Relaxed point defects in PbTi2O6 (C2/m)

Each is one defect in a periodic cell, named by the atoms that it adds and removes. Nearby atoms may have rearranged, and its site needn't be the most stable one. Unless it was free, the lattice is the bulk crystal's, which may come from another functional.

One O vacancy (O47Pb8Ti16, charge +2), loosely relaxed in r2SCAN:
71
Lattice="-9.8263 0 -0.0063 2.9283 -7.3154 -6.038 -2.9283 -7.3154 6.038" pbc="T T T"
O -0.826 -7.316 -5.39
O -3.021 -9.125 -4.154
O 1.841 -7.317 -4.239
O -3.022 -5.512 -4.152
Ti -4.8 -9.13 -3.667
Ti -0.02 -7.316 -3.695
Ti -4.802 -5.503 -3.665
O -5.275 -7.316 -3.535
O -0.32 -9.138 -3.448
O -0.32 -5.494 -3.449
Ti -7.09 -7.317 -2.626
O -1.618 -11.003 -2.537
O -1.625 -7.317 -2.462
O -1.617 -3.632 -2.533
Ti -6.937 -10.947 -2.285
Ti -2.029 -9.17 -2.29
Ti -2.031 -5.463 -2.291
Ti -6.937 -3.685 -2.284
O -6.485 -9.037 -2.209
O -6.487 -5.596 -2.214
O -8.777 -11.036 -1.856
O -8.776 -3.596 -1.855
O -3.844 -9.161 -1.813
O -8.765 -7.314 -1.84
O -3.845 -5.468 -1.813
O -1.159 -12.843 -0.709
O -1.156 -1.788 -0.71
O -6.058 -11.044 -0.59
O -1.218 -9.195 -0.592
O -1.217 -5.443 -0.593
O -6.051 -3.591 -0.59
Pb -4.941 -12.861 -0.026
Pb -0.009 -11.031 0.016
Pb -0.009 -7.316 -0.017
Pb -0.012 -3.603 0.014
Pb -4.936 -1.77 -0.027
Pb -4.722 -9.384 0.11
Pb -4.711 -5.249 0.117
O -4.007 -7.319 0.534
O -3.627 -11.177 0.612
O -8.665 -9.184 0.612
O -8.665 -5.445 0.613
O -3.618 -3.452 0.607
O -8.653 -12.839 0.679
O -8.654 -1.793 0.677
O -6.009 -9.168 1.792
O -1.081 -7.318 1.79
O -6.012 -5.47 1.792
O -1 -11.098 1.912
O -1 -3.535 1.912
O -3.343 -9.162 2.23
O -3.347 -5.469 2.221
Ti -7.819 -9.163 2.296
Ti -2.91 -7.318 2.25
Ti -7.819 -5.468 2.295
Ti -2.813 -11.014 2.374
O -8.252 -7.316 2.441
Ti -2.812 -3.62 2.376
O -8.225 -11.014 2.555
O -8.223 -3.617 2.558
O -4.538 -7.316 3.437
O -9.509 -9.161 3.525
O -9.509 -5.471 3.525
Ti -9.908 -7.315 3.63
Ti -5.021 -9.134 3.657
Ti -5.023 -5.499 3.659
O -11.756 -7.31 4.036
O -6.805 -9.09 4.134
O -6.805 -5.539 4.137
O -9.057 -7.317 5.371
Pb -2.886 -7.315 5.951

One Ti vacancy (O48Pb8Ti15, charge -4), relaxed in r2SCAN:
71
Lattice="-9.8263 0 -0.0063 2.9283 -7.3154 -6.038 -2.9283 -7.3154 6.038" pbc="T T T"
Pb -6.72 -7.313 -5.965
O -0.899 -7.313 -5.37
O 1.789 -7.318 -4.399
O -3.048 -9.241 -4.145
O -5.119 -7.314 -4.059
O -3.049 -5.39 -4.143
Ti -4.933 -9.093 -3.621
O -0.379 -9.144 -3.601
Ti 0.226 -7.315 -3.567
Ti -4.933 -5.534 -3.622
O -0.38 -5.484 -3.602
O -1.626 -10.976 -2.521
O -6.429 -9.132 -2.458
O -1.703 -7.314 -2.497
O -6.427 -5.497 -2.455
O -1.625 -3.654 -2.521
Ti -6.937 -10.883 -2.372
Ti -2.055 -9.14 -2.37
Ti -2.056 -5.488 -2.368
Ti -6.937 -3.746 -2.373
O -8.771 -10.889 -1.895
O -3.871 -9.086 -1.871
O -8.897 -7.309 -1.873
O -3.871 -5.54 -1.87
O -8.771 -3.733 -1.896
O -1.174 -12.792 -0.651
O -1.189 -9.187 -0.654
O -1.188 -5.441 -0.654
O -1.176 -1.839 -0.65
O -6.102 -11.001 -0.634
O -6.103 -3.628 -0.634
O -6.135 -7.319 -0.362
Pb -5.037 -9.099 -0.052
Pb -5.044 -5.532 -0.057
Pb -9.802 -10.943 -0.026
Pb -9.79 -7.314 -0.033
Pb -9.802 -3.684 -0.026
Pb -4.918 -12.811 0.068
Pb -4.917 -1.819 0.069
O -8.648 -12.677 0.587
O -3.748 -10.879 0.632
O -8.625 -9.123 0.645
O -3.629 -7.313 0.624
O -8.624 -5.503 0.644
O -3.749 -3.75 0.633
O -8.649 -1.95 0.587
O -1.054 -10.985 1.838
O -1.02 -7.315 1.829
O -1.054 -3.647 1.838
O -5.969 -9.22 1.903
O -5.968 -5.416 1.901
Ti -2.872 -10.963 2.31
Ti -2.863 -7.315 2.274
Ti -2.871 -3.667 2.309
O -8.209 -10.965 2.445
Ti -7.773 -9.154 2.358
Ti -7.773 -5.474 2.358
O -8.208 -3.663 2.447
O -8.153 -7.314 2.54
O -3.222 -9.136 2.584
O -3.22 -5.493 2.586
O -9.475 -9.154 3.525
O -4.616 -7.315 3.458
O -9.476 -5.476 3.525
Ti -9.865 -7.314 3.717
Ti -4.963 -9.141 3.752
Ti -4.964 -5.487 3.751
O -6.797 -9.167 4.232
O -11.685 -7.315 4.203
O -6.796 -5.46 4.231
O -9.09 -7.314 5.418

One Ti vacancy (O48Pb8Ti15, charge -3, atomic moments summing to 0.8 μB), loosely relaxed in r2SCAN:
71
Lattice="-9.8263 0 -0.0063 2.9283 -7.3154 -6.038 -2.9283 -7.3154 6.038" pbc="T T T"
Pb -6.718 -7.312 -5.978
O -0.885 -7.314 -5.367
O 1.797 -7.32 -4.398
O -3.05 -9.199 -4.122
O -3.049 -5.431 -4.123
O -5.158 -7.313 -4.014
Ti -4.921 -9.086 -3.607
O -0.365 -9.135 -3.571
Ti -4.919 -5.54 -3.607
O -0.364 -5.494 -3.572
Ti 0.253 -7.315 -3.54
O -1.636 -10.98 -2.548
O -1.666 -7.315 -2.458
O -1.634 -3.65 -2.549
Ti -6.934 -10.89 -2.366
Ti -2.032 -9.14 -2.365
Ti -2.03 -5.489 -2.364
Ti -6.934 -3.737 -2.366
O -6.376 -9.136 -2.346
O -6.37 -5.492 -2.339
O -8.768 -10.91 -1.892
O -8.849 -7.313 -1.85
O -8.767 -3.716 -1.893
O -3.855 -9.066 -1.838
O -3.852 -5.559 -1.838
O -1.166 -12.796 -0.678
O -1.167 -1.836 -0.678
O -6.099 -11.069 -0.615
O -1.197 -9.21 -0.641
O -1.195 -5.418 -0.642
O -6.101 -3.556 -0.614
O -6.263 -7.318 -0.275
Pb -4.992 -9.209 -0.057
Pb -5 -5.419 -0.063
Pb -9.805 -10.961 -0.022
Pb -9.799 -7.313 -0.043
Pb -9.804 -3.667 -0.022
Pb -4.917 -12.85 0.06
Pb -4.915 -1.779 0.061
O -8.653 -12.691 0.608
O -3.721 -10.96 0.621
O -8.643 -9.142 0.641
O -3.774 -7.314 0.611
O -8.642 -5.484 0.641
O -3.722 -3.67 0.621
O -8.655 -1.935 0.608
O -5.973 -9.175 1.832
O -1.057 -7.315 1.794
O -5.974 -5.46 1.83
O -1.039 -11.027 1.854
O -1.039 -3.605 1.853
Ti -2.895 -7.315 2.249
Ti -2.855 -10.98 2.323
Ti -7.791 -9.153 2.335
Ti -7.792 -5.474 2.334
Ti -2.855 -3.651 2.322
O -8.203 -10.974 2.46
O -3.237 -9.145 2.517
O -8.18 -7.314 2.515
O -3.236 -5.484 2.518
O -8.202 -3.653 2.462
O -4.603 -7.315 3.44
O -9.49 -9.154 3.498
O -9.491 -5.475 3.499
Ti -4.965 -9.139 3.734
Ti -9.884 -7.313 3.69
Ti -4.966 -5.49 3.734
O -6.793 -9.15 4.195
O -11.708 -7.314 4.166
O -6.793 -5.478 4.194
O -9.099 -7.315 5.396

One Pb vacancy (O48Pb7Ti16, charge -4), loosely relaxed in r2SCAN:
71
Lattice="-9.8263 0 -0.0063 2.9283 -7.3154 -6.038 -2.9283 -7.3154 6.038" pbc="T T T"
O -0.802 -7.316 -5.437
O -3.034 -9.115 -4.214
O -3.035 -5.516 -4.214
O 1.87 -7.322 -4.148
Ti -4.901 -9.162 -3.847
Ti 0.136 -7.317 -3.757
Ti -4.901 -5.469 -3.849
O -0.323 -9.144 -3.587
O -5.24 -7.315 -3.609
O -0.321 -5.487 -3.59
O -1.685 -10.937 -2.647
O -6.565 -9.152 -2.598
O -6.566 -5.481 -2.602
O -1.684 -3.696 -2.648
Ti -6.997 -7.316 -2.533
O -1.64 -7.316 -2.55
Ti -2.074 -9.136 -2.368
Ti -2.075 -5.498 -2.366
Ti -6.959 -10.976 -2.322
Ti -6.958 -3.656 -2.324
O -8.786 -10.881 -1.883
O -3.849 -9.131 -1.855
O -3.849 -5.5 -1.854
O -8.787 -3.749 -1.884
O -8.788 -7.311 -1.844
O -1.18 -9.135 -0.672
O -6.1 -7.316 -0.706
O -1.182 -5.497 -0.67
O -1.337 -12.484 -0.584
O -6.096 -10.922 -0.628
O -6.098 -3.712 -0.628
O -1.338 -2.149 -0.582
Pb -4.912 -12.805 -0.005
Pb -9.823 -10.931 -0.007
Pb -4.912 -9.074 -0.008
Pb -9.821 -7.316 -0.011
Pb -4.913 -5.558 -0.006
Pb -9.823 -3.7 -0.006
Pb -4.914 -1.827 -0.004
O -8.482 -12.483 0.573
O -3.725 -10.919 0.62
O -3.726 -3.711 0.619
O -8.484 -2.147 0.576
O -8.639 -9.135 0.662
O -3.721 -7.315 0.698
O -8.641 -5.497 0.664
O -5.97 -9.13 1.845
O -1.031 -7.321 1.832
O -5.971 -5.502 1.845
O -1.035 -10.881 1.874
O -1.035 -3.753 1.875
Ti -2.863 -10.977 2.314
Ti -2.863 -3.655 2.313
Ti -7.745 -9.135 2.358
Ti -7.745 -5.496 2.358
O -8.183 -7.316 2.539
Ti -2.823 -7.316 2.524
O -8.137 -10.936 2.639
O -3.255 -9.15 2.591
O -3.256 -5.48 2.589
O -8.137 -3.696 2.638
O -9.497 -9.144 3.582
O -4.579 -7.317 3.6
O -9.497 -5.488 3.581
Ti -9.96 -7.315 3.745
Ti -4.919 -9.164 3.84
Ti -4.919 -5.469 3.838
O -11.692 -7.31 4.14
O -6.786 -9.115 4.206
O -6.786 -5.518 4.205
O -9.021 -7.316 5.428

One Pb vacancy (O48Pb7Ti16, charge -3, atomic moments summing to 0.9 μB), loosely relaxed in r2SCAN:
71
Lattice="-9.8263 0 -0.0063 2.9283 -7.3154 -6.038 -2.9283 -7.3154 6.038" pbc="T T T"
O -0.798 -7.316 -5.449
O -3.029 -9.126 -4.212
O 1.873 -7.32 -4.15
O -3.028 -5.504 -4.21
Ti -4.892 -9.164 -3.833
Ti 0.131 -7.316 -3.767
Ti -4.888 -5.474 -3.825
O -0.325 -9.144 -3.591
O -5.237 -7.317 -3.626
O -0.327 -5.485 -3.59
O -1.683 -10.937 -2.641
O -6.561 -9.148 -2.598
O -1.64 -7.319 -2.558
O -6.558 -5.485 -2.595
O -1.683 -3.695 -2.628
Ti -7.009 -7.317 -2.523
Ti -2.077 -9.134 -2.371
Ti -2.075 -5.509 -2.368
Ti -6.958 -10.975 -2.322
Ti -6.961 -3.658 -2.324
O -8.787 -10.88 -1.883
O -3.855 -9.125 -1.862
O -3.856 -5.508 -1.862
O -8.788 -3.748 -1.884
O -8.793 -7.311 -1.849
O -1.183 -9.127 -0.672
O -6.093 -7.319 -0.707
O -1.181 -5.506 -0.672
O -1.338 -12.475 -0.589
O -6.1 -10.921 -0.626
O -6.096 -3.712 -0.631
O -1.327 -2.153 -0.599
Pb -4.911 -12.8 -0.005
Pb -0.002 -10.917 -0.005
Pb -4.911 -9.082 -0.005
Pb -9.823 -7.316 -0.004
Pb -4.911 -5.549 -0.006
Pb -9.82 -3.716 -0.003
Pb -4.911 -1.832 -0.008
O -8.492 -12.478 0.59
O -3.726 -10.92 0.622
O -3.722 -3.711 0.617
O -8.481 -2.158 0.582
O -8.641 -9.128 0.663
O -3.73 -7.313 0.698
O -8.638 -5.503 0.663
O -1.029 -7.321 1.841
O -1.034 -10.883 1.875
O -5.965 -9.124 1.853
O -5.965 -5.507 1.853
O -1.035 -3.752 1.875
Ti -2.86 -10.974 2.314
Ti -2.864 -3.656 2.312
Ti -7.746 -9.123 2.36
Ti -7.744 -5.499 2.362
O -8.18 -7.313 2.548
Ti -2.813 -7.315 2.513
O -8.138 -10.937 2.618
O -3.264 -9.147 2.584
O -3.261 -5.484 2.588
O -8.138 -3.695 2.632
O -9.493 -9.147 3.583
O -4.583 -7.315 3.617
O -9.495 -5.487 3.584
Ti -4.932 -9.158 3.816
Ti -9.952 -7.316 3.755
Ti -4.928 -5.468 3.826
O -11.693 -7.313 4.14
O -6.792 -9.127 4.2
O -6.791 -5.507 4.203
O -9.024 -7.316 5.439

One interstitial O atom (O49Pb8Ti16, charge -2), loosely relaxed in r2SCAN:
73
Lattice="-9.8263 0 -0.0063 2.9283 -7.3154 -6.038 -2.9283 -7.3154 6.038" pbc="T T T"
O -0.791 -7.267 -5.431
O -3.058 -9.205 -4.174
O -3.027 -5.436 -4.197
O 1.892 -7.31 -4.147
Ti -4.871 -9.096 -3.739
Ti 0.055 -7.296 -3.729
Ti -4.823 -5.47 -3.701
O -0.446 -9.101 -3.549
O -0.332 -5.468 -3.51
O -5.215 -7.273 -3.421
O -1.714 -7.3 -2.621
O -1.61 -10.949 -2.469
O -6.548 -5.47 -2.511
Ti -6.994 -10.946 -2.381
O -6.45 -9.1 -2.359
Ti -6.922 -3.633 -2.383
O -1.576 -3.634 -2.434
Ti -2.06 -9.101 -2.318
Ti -6.979 -7.29 -2.318
Ti -2.03 -5.479 -2.272
O -8.694 -3.623 -2.057
O -8.797 -7.353 -1.884
O -8.81 -10.945 -1.802
O -3.864 -9.173 -1.847
O -3.862 -5.405 -1.843
O -1.199 -12.799 -0.632
O -6.144 -10.94 -0.633
O -1.197 -9.094 -0.634
O -6.126 -7.237 -0.589
O -1.242 -5.698 -0.647
O -6.113 -3.635 -0.634
O -1.246 -1.567 -0.648
Pb -9.731 -3.632 -0.073
Pb -9.817 -14.544 0.009
Pb -4.985 -12.784 -0.05
Pb -9.811 -10.951 0.001
Pb -4.974 -9.11 -0.046
Pb -9.815 -7.35 0.008
Pb -4.923 -5.46 0.015
Pb -4.919 -1.806 0.018
O -8.611 -12.796 0.644
O -3.761 -10.949 0.626
O -8.614 -9.105 0.647
O -3.722 -7.308 0.609
O -8.527 -5.716 0.628
O -3.724 -3.635 0.649
O -8.53 -1.552 0.626
O -1.029 -10.947 1.781
O -5.956 -9.137 1.843
O -1.034 -7.273 1.893
O -5.988 -5.38 1.865
O -1.137 -4.379 2.002
O -1.133 -2.895 2.004
Ti -2.875 -10.953 2.3
Ti -7.752 -9.107 2.339
Ti -2.871 -7.289 2.313
Ti -7.801 -5.478 2.301
O -8.341 -3.632 2.369
Ti -2.929 -3.636 2.394
O -8.183 -10.948 2.465
O -3.267 -9.115 2.52
O -3.376 -5.484 2.493
O -8.15 -7.305 2.614
O -4.639 -7.283 3.424
O -9.473 -9.11 3.531
Ti -9.907 -7.292 3.719
O -9.378 -5.477 3.695
Ti -4.989 -5.484 3.723
Ti -4.959 -9.107 3.762
O -6.792 -9.18 4.195
O -11.727 -7.229 4.154
O -6.794 -5.412 4.191
O -9.054 -7.349 5.45

One interstitial O atom (O49Pb8Ti16, charge -1, atomic moments summing to 0.9 μB), loosely relaxed in r2SCAN:
73
Lattice="-9.8263 0 -0.0063 2.9283 -7.3154 -6.038 -2.9283 -7.3154 6.038" pbc="T T T"
O -0.799 -7.281 -5.423
O -3.05 -9.173 -4.159
O 1.882 -7.345 -4.153
O -3.031 -5.472 -4.198
Ti -4.85 -9.113 -3.69
Ti 0.05 -7.294 -3.721
Ti -4.839 -5.468 -3.716
O -0.45 -9.1 -3.531
O -5.259 -7.293 -3.508
O -0.339 -5.466 -3.539
O -1.609 -10.95 -2.462
O -1.67 -7.282 -2.527
O -6.546 -5.468 -2.529
O -1.628 -3.634 -2.539
Ti -6.998 -10.946 -2.362
Ti -6.936 -3.633 -2.369
O -6.442 -9.1 -2.328
Ti -2.042 -9.101 -2.296
Ti -6.974 -7.289 -2.324
Ti -2.049 -5.456 -2.317
O -8.732 -3.631 -1.992
O -8.788 -7.322 -1.88
O -3.868 -5.437 -1.853
O -8.808 -10.949 -1.819
O -3.864 -9.151 -1.847
O -1.174 -5.509 -0.665
O -1.178 -1.759 -0.661
O -1.193 -12.801 -0.609
O -6.149 -10.943 -0.615
O -1.194 -9.097 -0.61
O -6.126 -7.22 -0.596
O -6.113 -3.635 -0.643
Pb -9.711 -3.633 -0.073
Pb -9.814 -14.606 0.008
Pb -4.988 -12.79 -0.05
Pb -9.812 -10.949 0.009
Pb -4.984 -9.104 -0.048
Pb -9.815 -7.296 0.007
Pb -4.92 -5.456 0.017
Pb -4.92 -1.809 0.018
O -8.616 -12.793 0.63
O -3.755 -10.948 0.602
O -8.617 -9.107 0.633
O -3.729 -7.297 0.617
O -8.577 -5.551 0.622
O -8.576 -1.717 0.621
O -3.731 -3.634 0.653
O -1.04 -10.948 1.814
O -5.96 -9.105 1.843
O -1.045 -7.237 1.888
O -5.98 -5.413 1.879
O -1.116 -4.373 1.966
O -1.113 -2.887 1.973
Ti -2.881 -10.951 2.264
Ti -7.768 -9.108 2.324
Ti -2.877 -7.293 2.32
Ti -7.779 -5.46 2.348
O -8.315 -3.631 2.432
Ti -2.918 -3.634 2.392
O -8.18 -10.947 2.475
O -3.27 -9.117 2.498
O -8.191 -7.284 2.53
O -3.378 -5.484 2.509
O -9.474 -9.113 3.512
O -4.597 -7.302 3.516
Ti -4.978 -9.128 3.721
Ti -9.902 -7.291 3.714
O -9.372 -5.477 3.718
Ti -4.971 -5.483 3.743
O -6.797 -9.147 4.186
O -11.717 -7.258 4.159
O -6.793 -5.431 4.191
O -9.053 -7.363 5.442

One interstitial Ti atom (O48Pb8Ti17, charge +4), loosely relaxed in r2SCAN:
73
Lattice="-9.8263 0 -0.0063 2.9283 -7.3154 -6.038 -2.9283 -7.3154 6.038" pbc="T T T"
Pb -6.711 -7.237 -5.965
O -0.698 -7.438 -5.394
O 1.822 -7.495 -4.286
O -3.043 -9.148 -4.186
O -3.01 -5.504 -4.165
Ti -4.865 -9.149 -3.662
O -5.337 -7.311 -3.67
Ti -4.822 -5.463 -3.717
O -0.258 -9.136 -3.625
Ti 0.096 -7.223 -3.558
O -0.387 -5.457 -3.609
O -6.577 -5.518 -2.579
O -1.594 -10.97 -2.492
O -6.515 -9.149 -2.521
O -1.597 -7.316 -2.487
O -1.645 -3.649 -2.497
Ti -2.07 -9.142 -2.397
Ti -7.009 -3.741 -2.42
Ti -6.941 -10.956 -2.316
Ti -6.936 -7.343 -2.313
Ti -2.069 -5.466 -2.293
O -8.767 -10.992 -1.879
O -3.867 -9.141 -1.907
O -8.761 -7.294 -1.868
O -8.803 -3.69 -1.873
O -3.883 -5.52 -1.838
O -3.673 -1.806 -1.377
O -1.18 -9.146 -0.679
O -1.162 -12.806 -0.63
O -6.089 -10.946 -0.647
O -6.094 -7.353 -0.645
O -1.166 -5.482 -0.624
O -6.198 -3.845 -0.61
O -1.19 -1.822 -0.595
Pb -5.625 -1.844 -0.21
Pb -4.878 -12.769 0.036
Pb -0.082 -10.971 -0.047
Pb -4.9 -9.15 -0.002
Pb -0.083 -7.32 -0.041
Pb -4.881 -5.541 0.037
Pb -9.646 -3.737 0.071
Ti -2.767 -1.8 0.386
O -8.497 -1.832 0.514
O -8.605 -12.674 0.622
O -3.73 -10.932 0.633
O -8.66 -9.149 0.589
O -3.728 -7.368 0.627
O -8.612 -5.615 0.626
O -3.626 -3.485 0.631
O -1.094 -3.503 1.764
O -1.037 -10.886 1.876
O -6.028 -9.148 1.921
O -1.035 -7.413 1.879
O -5.94 -5.473 1.87
Ti -7.871 -9.148 2.212
Ti -7.752 -5.518 2.321
Ti -2.872 -10.949 2.355
Ti -2.871 -7.334 2.353
O -3.322 -5.505 2.395
O -8.259 -3.669 2.374
O -3.317 -9.142 2.515
Ti -2.838 -3.739 2.458
O -8.166 -10.956 2.595
O -8.169 -7.34 2.591
O -4.567 -7.315 3.532
O -9.501 -5.466 3.466
Ti -5.031 -9.139 3.583
Ti -9.933 -7.241 3.626
O -9.403 -9.151 3.733
Ti -4.998 -5.499 3.74
O -11.732 -7.271 4.161
O -6.809 -5.454 4.198
O -9.122 -7.154 5.431

One interstitial Pb atom (O48Pb9Ti16, charge +4), loosely relaxed in r2SCAN:
73
Lattice="-9.8263 0 -0.0063 2.9283 -7.3154 -6.038 -2.9283 -7.3154 6.038" pbc="T T T"
Pb -6.605 -7.221 -5.962
O -0.869 -7.467 -5.311
O 1.759 -7.541 -4.372
O -3.032 -9.152 -4.135
O -3.004 -5.516 -4.126
Ti -4.853 -9.145 -3.654
O -5.352 -7.309 -3.652
Ti -4.809 -5.463 -3.676
O -0.378 -5.459 -3.593
Ti 0.051 -7.209 -3.483
O -0.271 -9.145 -3.424
O -6.574 -5.509 -2.578
O -6.537 -9.145 -2.523
O -1.636 -3.647 -2.514
O -1.613 -10.993 -2.433
O -1.612 -7.301 -2.434
Ti -6.97 -3.713 -2.396
Ti -6.9 -10.958 -2.25
Ti -2.065 -9.146 -2.348
Ti -6.899 -7.331 -2.252
Ti -2.072 -5.441 -2.254
O -8.743 -11.032 -1.855
O -3.879 -9.138 -1.876
O -8.743 -7.259 -1.855
O -8.777 -3.694 -1.9
O -3.884 -5.492 -1.811
O -0.879 -1.827 -0.81
O -1.126 -12.829 -0.611
O -6.073 -10.955 -0.619
O -1.185 -9.148 -0.635
O -6.074 -7.332 -0.619
O -1.123 -5.466 -0.614
O -6.212 -3.801 -0.594
Pb -5.463 -1.828 -0.156
Pb -0.062 -10.974 -0.019
Pb -4.832 -9.143 0.02
Pb -0.061 -7.319 -0.02
Pb -4.871 -12.808 0.078
Pb -4.873 -5.485 0.076
Pb -9.533 -3.752 0.078
O -8.425 -1.826 0.536
Pb -2.441 -1.83 0.483
O -8.557 -12.672 0.629
O -3.711 -10.973 0.625
O -8.651 -9.145 0.607
O -3.707 -7.313 0.623
O -8.556 -5.616 0.627
O -3.792 -3.514 0.727
O -1.169 -3.437 1.662
O -6.01 -9.146 1.843
O -1.02 -10.887 1.877
O -1.018 -7.41 1.875
O -5.931 -5.46 1.914
Ti -7.852 -9.144 2.238
Ti -2.845 -10.948 2.35
Ti -2.844 -7.344 2.348
O -3.316 -9.146 2.412
Ti -7.737 -5.511 2.358
O -8.281 -3.664 2.385
O -3.303 -5.516 2.451
O -8.152 -10.96 2.578
O -8.152 -7.329 2.576
Ti -2.878 -3.768 2.554
Ti -5.052 -9.145 3.498
O -4.565 -7.329 3.52
O -9.504 -5.465 3.455
Ti -9.898 -7.259 3.641
O -9.362 -9.145 3.722
Ti -5.002 -5.534 3.786
O -11.705 -7.275 4.135
O -6.814 -5.481 4.228
O -6.623 -9.145 4.476
O -9.142 -7.172 5.443

One interstitial Pb atom (O48Pb9Ti16, charge +2), loosely relaxed in r2SCAN:
73
Lattice="-9.8263 0 -0.0063 2.9283 -7.3154 -6.038 -2.9283 -7.3154 6.038" pbc="T T T"
O -0.799 -7.305 -5.382
O -3.034 -9.171 -4.192
O 1.902 -7.191 -4.232
O -2.982 -5.447 -4.123
Ti -4.82 -9.134 -3.744
Ti -4.786 -5.512 -3.652
O -0.093 -9.145 -3.614
Ti -0.024 -7.2 -3.646
O -0.359 -5.42 -3.496
O -5.187 -7.322 -3.342
O -6.752 -9.172 -2.691
O -1.679 -7.363 -2.646
O -1.688 -10.952 -2.534
O -6.521 -5.502 -2.481
Ti -6.859 -3.659 -2.364
Ti -2.147 -9.14 -2.289
Ti -2.044 -5.464 -2.262
O -1.522 -3.642 -2.263
Ti -6.94 -11.055 -2.221
Ti -6.913 -7.283 -2.199
O -8.655 -3.652 -2.037
O -8.77 -7.291 -1.899
O -8.8 -11.048 -1.812
O -3.922 -9.196 -1.848
O -3.847 -5.444 -1.802
O -1.183 -12.71 -0.674
O -1.211 -9.154 -0.662
O -1.191 -5.81 -0.652
O -6.09 -10.94 -0.599
O -6.099 -7.41 -0.564
O -6.107 -3.682 -0.596
O -1.292 -1.364 -0.598
Pb -9.668 -14.284 -0.137
Pb -9.609 -4.115 -0.143
Pb -4.896 -12.817 0.045
Pb -9.78 -10.915 0.005
Pb -9.767 -7.483 -0.011
Pb -4.887 -5.479 0.041
Pb -4.927 -1.827 -0.015
Pb -4.842 -9.166 0.088
O -8.495 -12.718 0.648
O -3.705 -10.99 0.637
O -8.549 -9.163 0.641
O -3.687 -7.332 0.587
O -8.429 -5.823 0.595
O -3.718 -3.635 0.66
O -8.727 -1.521 0.692
Pb -1.017 -1.961 1.385
O -0.972 -10.949 1.802
O -5.902 -9.209 1.92
O -0.982 -7.402 1.852
O -5.941 -5.446 1.873
O -1.148 -3.936 1.991
Ti -2.774 -10.937 2.341
Ti -2.799 -7.362 2.283
Ti -7.756 -5.51 2.318
Ti -7.716 -9.158 2.362
Ti -3.03 -3.781 2.437
O -8.262 -3.656 2.411
O -8.135 -10.989 2.519
O -3.284 -9.157 2.492
O -3.309 -5.558 2.471
O -8.104 -7.343 2.61
O -4.585 -7.312 3.433
O -9.442 -5.506 3.525
O -9.391 -9.152 3.58
Ti -4.97 -9.142 3.732
Ti -9.829 -7.348 3.683
Ti -5.035 -5.546 3.71
O -11.67 -7.294 4.077
O -6.762 -9.195 4.214
O -6.815 -5.476 4.2
O -9.046 -7.305 5.44

One interstitial Pb atom (O48Pb9Ti16, charge +3, atomic moments summing to 0.9 μB), loosely relaxed in r2SCAN:
73
Lattice="-9.8263 0 -0.0063 2.9283 -7.3154 -6.038 -2.9283 -7.3154 6.038" pbc="T T T"
O -0.802 -7.296 -5.361
O -3.035 -9.15 -4.195
O 1.891 -7.137 -4.233
O -2.988 -5.435 -4.113
Ti -4.815 -9.142 -3.734
Ti -4.797 -5.51 -3.658
O -0.108 -9.14 -3.596
Ti -0.048 -7.175 -3.626
O -0.371 -5.405 -3.472
O -5.224 -7.327 -3.405
O -6.755 -9.169 -2.672
O -1.685 -10.958 -2.582
O -1.677 -7.35 -2.601
O -6.518 -5.499 -2.473
Ti -2.135 -9.145 -2.301
Ti -2.068 -5.45 -2.266
Ti -6.856 -3.655 -2.346
Ti -6.922 -11.058 -2.221
Ti -6.91 -7.275 -2.191
O -1.531 -3.639 -2.234
O -8.674 -3.617 -1.979
O -8.778 -11.047 -1.876
O -3.916 -9.195 -1.855
O -8.77 -7.294 -1.89
O -3.863 -5.468 -1.805
O -1.155 -12.692 -0.681
O -1.199 -9.189 -0.671
O -6.086 -10.952 -0.602
O -6.096 -7.406 -0.563
O -1.169 -5.773 -0.633
O -6.103 -3.683 -0.592
O -1.293 -1.405 -0.573
Pb -9.67 -14.315 -0.147
Pb -9.611 -4.129 -0.145
Pb -4.898 -12.821 0.049
Pb -9.768 -10.926 -0.007
Pb -9.768 -7.5 -0.008
Pb -4.89 -5.484 0.042
Pb -4.925 -1.821 -0.017
Pb -4.838 -9.166 0.087
O -8.509 -12.719 0.628
O -3.707 -10.992 0.646
O -8.556 -9.192 0.629
O -3.684 -7.338 0.588
O -8.449 -5.777 0.594
O -3.716 -3.633 0.653
O -8.771 -1.628 0.69
Pb -1.049 -1.886 1.444
O -0.98 -10.949 1.828
O -0.98 -7.418 1.847
O -1.099 -3.906 1.841
O -5.897 -9.216 1.923
O -5.936 -5.472 1.878
Ti -2.771 -10.929 2.333
Ti -2.798 -7.371 2.279
Ti -7.742 -5.511 2.347
Ti -7.708 -9.166 2.359
Ti -3.029 -3.794 2.415
O -8.241 -3.661 2.437
O -8.144 -10.994 2.529
O -3.296 -9.158 2.497
O -3.288 -5.561 2.467
O -8.118 -7.346 2.563
O -4.564 -7.305 3.459
O -9.445 -5.511 3.51
O -9.379 -9.154 3.584
Ti -4.971 -9.134 3.746
Ti -9.822 -7.35 3.681
Ti -5.031 -5.542 3.71
O -11.661 -7.309 4.073
O -6.769 -9.174 4.208
O -6.81 -5.485 4.203
O -9.038 -7.298 5.435
